Relaxed point defects in AuYO2 (R-3m)

Each is one defect in a periodic cell, named by the atoms that it adds and removes. Nearby atoms may have rearranged, and its site needn't be the most stable one. Unless it was free, the lattice is the bulk crystal's, which may come from another functional.

Sr in place of one Y atom (Au23O46SrY22, charge -1), relaxed in r2SCAN:
92
Lattice="0 2.0529 12.0534 10.6674 -2.0529 6.0267 8.8895 9.2382 0" pbc="T T T"
O 3.55 0.002 2.027
O 5.327 3.086 2.02
O 7.109 6.156 2.036
O 8.889 9.234 2.035
Y 3.556 2.051 3.011
Y 7.103 2.066 3.013
Y 5.331 5.135 3.015
Y 8.884 5.136 3.014
Y 10.665 8.213 3.014
O 1.779 1.028 3.99
O 5.33 1.033 4.005
O 8.875 1.066 4.005
O 3.561 4.1 4.007
O 7.105 4.113 4.008
O 10.657 4.111 4.01
O 8.887 7.191 3.992
O 12.44 7.192 3.999
Au 10.667 -1.953 6.043
Au 5.347 1.032 6.025
Au 8.889 1.047 6.025
Au 12.447 1.038 6.026
Au 1.865 1.078 6.009
Au 3.563 4.115 6.027
Au 7.107 4.092 6.029
Au 10.672 4.089 6.029
Au 14.208 4.104 6.025
Au 8.887 7.087 6.01
Au 12.46 7.176 6.017
Au 15.981 7.195 6.033
O 5.366 1.024 8.043
O 8.899 1.023 8.043
O 12.449 1.019 8.046
O 1.948 1.122 8.009
O 3.573 4.129 8.045
O 7.108 4.075 8.047
O 10.681 4.069 8.048
O 14.225 4.099 8.046
O 8.888 6.988 8.009
O 12.47 7.167 8.03
O 16.005 7.18 8.05
Y 7.125 -0.001 9.036
Y 10.67 -0.003 9.04
Y 1.784 3.096 9.038
Y 5.332 3.071 9.035
Y 8.891 3.073 9.038
Y 12.453 3.067 9.041
Y 7.104 6.144 9.046
Y 10.676 6.142 9.035
Y 14.227 6.156 9.042
Y 17.78 6.158 9.037
Sr 8.889 9.239 9.038
Y 12.462 9.235 9.042
O 7.117 2.048 10.036
O 10.672 2.047 10.027
O 3.575 2.063 10.049
O 5.313 5.111 10.035
O 8.893 5.103 10.049
O 12.469 5.106 10.03
O 16.005 5.131 10.024
O 14.259 8.204 10.031
O 17.789 8.209 10.016
O 6.94 8.12 10.069
O 10.835 8.11 10.069
Au 10.67 2.072 12.045
Au 12.453 5.126 12.05
Au 15.987 5.12 12.042
Au 17.698 8.269 12.034
Au 3.571 2.062 12.062
Au 7.104 2.063 12.056
Au 5.32 5.127 12.053
Au 8.886 5.113 12.062
Au 7.025 8.163 12.07
Au 10.748 8.16 12.07
Au 14.219 8.21 12.051
O 17.611 8.317 14.035
O 7.088 2.081 14.076
O 10.663 2.083 14.059
O 8.883 5.139 14.08
O 12.439 5.139 14.07
O 15.983 5.121 14.055
O 10.655 8.214 14.089
O 14.184 8.22 14.071
Y 5.328 1.029 15.06
Y 8.88 1.044 15.073
Y 10.665 4.113 15.068
Y 14.223 4.116 15.071
Y 12.43 7.188 15.069
Y 15.983 7.19 15.056
O 10.667 0.197 16.097
O 12.448 3.113 16.061
O 14.191 6.165 16.06
O 15.973 9.255 16.073
